Relaxed structures: Ca2Sc3S6

In Ca2Sc3S6, every S atom was replaced by O or Se. Each began in the structure of Ca2Sc3S6, and the atoms and the lattice relaxed within its symmetry.

Ca2Sc3S6 (C2/m), relaxed in PBEsol:
{"group": "C2/m", "cell": {"a": 6.411, "b": 11.099, "c": 6.74, "beta": 108.44}, "sites": [["Ca", "4g", 0, 0.1669, 0], ["S", "4i", 0.2425, 0.5, 0.7273], ["S", "8j", 0.242, 0.1668, 0.7268], ["Sc", "2c", 0, 0, 0.5], ["Sc", "4h", 0, 0.3341, 0.5]]}

Ca2Sc3S6 (C2/m), relaxed in r2SCAN+D3(BJ)-ATM:
{"group": "C2/m", "cell": {"a": 6.466, "b": 11.193, "c": 6.773, "beta": 108.5}, "sites": [["Ca", "4g", 0, 0.167, 0], ["S", "4i", 0.2432, 0.5, 0.7271], ["S", "8j", 0.2415, 0.1672, 0.7266], ["Sc", "2c", 0, 0, 0.5], ["Sc", "4h", 0, 0.3344, 0.5]]}

Ca2Sc3S6 (C2/m), relaxed in HSE06:
{"group": "C2/m", "cell": {"a": 6.48, "b": 11.217, "c": 6.815, "beta": 108.43}, "sites": [["Ca", "4g", 0, 0.167, 0], ["S", "4i", 0.2437, 0.5, 0.7251], ["S", "8j", 0.2403, 0.1677, 0.7247], ["Sc", "2c", 0, 0, 0.5], ["Sc", "4h", 0, 0.3344, 0.5]]}

Ca2Sc3S6 (C2/m), relaxed in HISS:
{"group": "C2/m", "cell": {"a": 6.477, "b": 11.21, "c": 6.808, "beta": 108.43}, "sites": [["Ca", "4g", 0, 0.167, 0], ["S", "4i", 0.2441, 0.5, 0.7245], ["S", "8j", 0.2398, 0.168, 0.7241], ["Sc", "2c", 0, 0, 0.5], ["Sc", "4h", 0, 0.3346, 0.5]]}

Ca2Sc3O6 (C2/m), relaxed in PBEsol:
{"group": "C2/m", "cell": {"a": 5.45, "b": 9.416, "c": 5.694, "beta": 108.41}, "sites": [["Ca", "4g", 0, 0.1678, 0], ["O", "4i", 0.2497, 0, 0.2848], ["O", "8j", 0.2307, 0.173, 0.7127], ["Sc", "2c", 0, 0, 0.5], ["Sc", "4h", 0, 0.3378, 0.5]]}

Ca2Sc3O6 (C2/m), relaxed in r2SCAN+D3(BJ)-ATM:
{"group": "C2/m", "cell": {"a": 5.469, "b": 9.449, "c": 5.709, "beta": 108.41}, "sites": [["Ca", "4g", 0, 0.1678, 0], ["O", "4i", 0.2496, 0, 0.2848], ["O", "8j", 0.2306, 0.173, 0.7125], ["Sc", "2c", 0, 0, 0.5], ["Sc", "4h", 0, 0.338, 0.5]]}

Ca2Sc3O6 (C2/m), relaxed in HSE06:
{"group": "C2/m", "cell": {"a": 5.477, "b": 9.465, "c": 5.729, "beta": 108.38}, "sites": [["Ca", "4g", 0, 0.1678, 0], ["O", "4i", 0.2493, 0, 0.2864], ["O", "8j", 0.2297, 0.1734, 0.711], ["Sc", "2c", 0, 0, 0.5], ["Sc", "4h", 0, 0.3379, 0.5]]}

Ca2Sc3O6 (C2/m), relaxed in HISS:
{"group": "C2/m", "cell": {"a": 5.469, "b": 9.451, "c": 5.717, "beta": 108.38}, "sites": [["Ca", "4g", 0, 0.1678, 0], ["O", "4i", 0.2493, 0, 0.287], ["O", "8j", 0.2294, 0.1735, 0.7103], ["Sc", "2c", 0, 0, 0.5], ["Sc", "4h", 0, 0.3381, 0.5]]}

Ca2Sc3Se6 (C2/m), relaxed in PBEsol:
{"group": "C2/m", "cell": {"a": 6.691, "b": 11.588, "c": 7.027, "beta": 108.53}, "sites": [["Ca", "4g", 0, 0.1665, 0], ["Sc", "2c", 0, 0, 0.5], ["Sc", "4h", 0, 0.3325, 0.5], ["Se", "4i", 0.2404, 0.5, 0.7297], ["Se", "8j", 0.2451, 0.1651, 0.7306]]}

Ca2Sc3Se6 (C2/m), relaxed in r2SCAN+D3(BJ)-ATM:
{"group": "C2/m", "cell": {"a": 6.75, "b": 11.69, "c": 7.059, "beta": 108.6}, "sites": [["Ca", "4g", 0, 0.1666, 0], ["Sc", "2c", 0, 0, 0.5], ["Sc", "4h", 0, 0.3331, 0.5], ["Se", "4i", 0.2416, 0.5, 0.7296], ["Se", "8j", 0.2442, 0.1658, 0.7301]]}

Ca2Sc3Se6 (C2/m), relaxed in HSE06:
{"group": "C2/m", "cell": {"a": 6.769, "b": 11.722, "c": 7.113, "beta": 108.5}, "sites": [["Ca", "4g", 0, 0.1666, 0], ["Sc", "2c", 0, 0, 0.5], ["Sc", "4h", 0, 0.3329, 0.5], ["Se", "4i", 0.2419, 0.5, 0.7273], ["Se", "8j", 0.243, 0.1663, 0.728]]}

Ca2Sc3Se6 (C2/m), relaxed in HISS:
{"group": "C2/m", "cell": {"a": 6.767, "b": 11.717, "c": 7.106, "beta": 108.5}, "sites": [["Ca", "4g", 0, 0.1667, 0], ["Sc", "2c", 0, 0, 0.5], ["Sc", "4h", 0, 0.3333, 0.5], ["Se", "4i", 0.2424, 0.5, 0.7267], ["Se", "8j", 0.2423, 0.1667, 0.7272]]}

Ca2Sc3Se6 (C2/m), held on the lattice of Ca2Sc3S6, relaxed in r2SCAN:
{"group": "C2/m", "cell": {"a": 6.497, "b": 11.246, "c": 6.81, "beta": 108.49}, "sites": [["Ca", "4g", 0, 0.1658, 0], ["Sc", "2c", 0, 0, 0.5], ["Sc", "4h", 0, 0.3304, 0.5], ["Se", "4i", 0.2355, 0.5, 0.7359], ["Se", "8j", 0.2486, 0.3383, 0.2617]]}

Ca2Sc3Se6 (C2/m), held on the lattice of Ca2Sc3S6, relaxed in PBEsol:
{"group": "C2/m", "cell": {"a": 6.411, "b": 11.099, "c": 6.74, "beta": 108.44}, "sites": [["Ca", "4g", 0, 0.1652, 0], ["Sc", "2c", 0, 0, 0.5], ["Sc", "4h", 0, 0.3287, 0.5], ["Se", "4i", 0.2326, 0.5, 0.7365], ["Se", "8j", 0.2456, 0.34, 0.2588]]}

Ca2Sc3Se6 (C2/m), held on the lattice of Ca2Sc3S6, relaxed in r2SCAN+D3(BJ)-ATM:
{"group": "C2/m", "cell": {"a": 6.466, "b": 11.193, "c": 6.773, "beta": 108.51}, "sites": [["Ca", "4g", 0, 0.1657, 0], ["Sc", "2c", 0, 0, 0.5], ["Sc", "4h", 0, 0.33, 0.5], ["Se", "4i", 0.2347, 0.5, 0.7366], ["Se", "8j", 0.2475, 0.3389, 0.2605]]}

Ca2Sc3Se6 (C2/m), held on the lattice of Ca2Sc3S6, relaxed in HSE06:
{"group": "C2/m", "cell": {"a": 6.48, "b": 11.217, "c": 6.815, "beta": 108.42}, "sites": [["Ca", "4g", 0, 0.1656, 0], ["Sc", "2c", 0, 0, 0.5], ["Sc", "4h", 0, 0.3299, 0.5], ["Se", "4i", 0.2347, 0.5, 0.735], ["Se", "8j", 0.2482, 0.3387, 0.2618]]}

Ca2Sc3Se6 (C2/m), held on the lattice of Ca2Sc3S6, relaxed in HISS:
{"group": "C2/m", "cell": {"a": 6.477, "b": 11.209, "c": 6.807, "beta": 108.43}, "sites": [["Ca", "4g", 0, 0.1658, 0], ["Sc", "2c", 0, 0, 0.5], ["Sc", "4h", 0, 0.3304, 0.5], ["Se", "4i", 0.2355, 0.5, 0.7348], ["Se", "8j", 0.249, 0.3382, 0.2627]]}
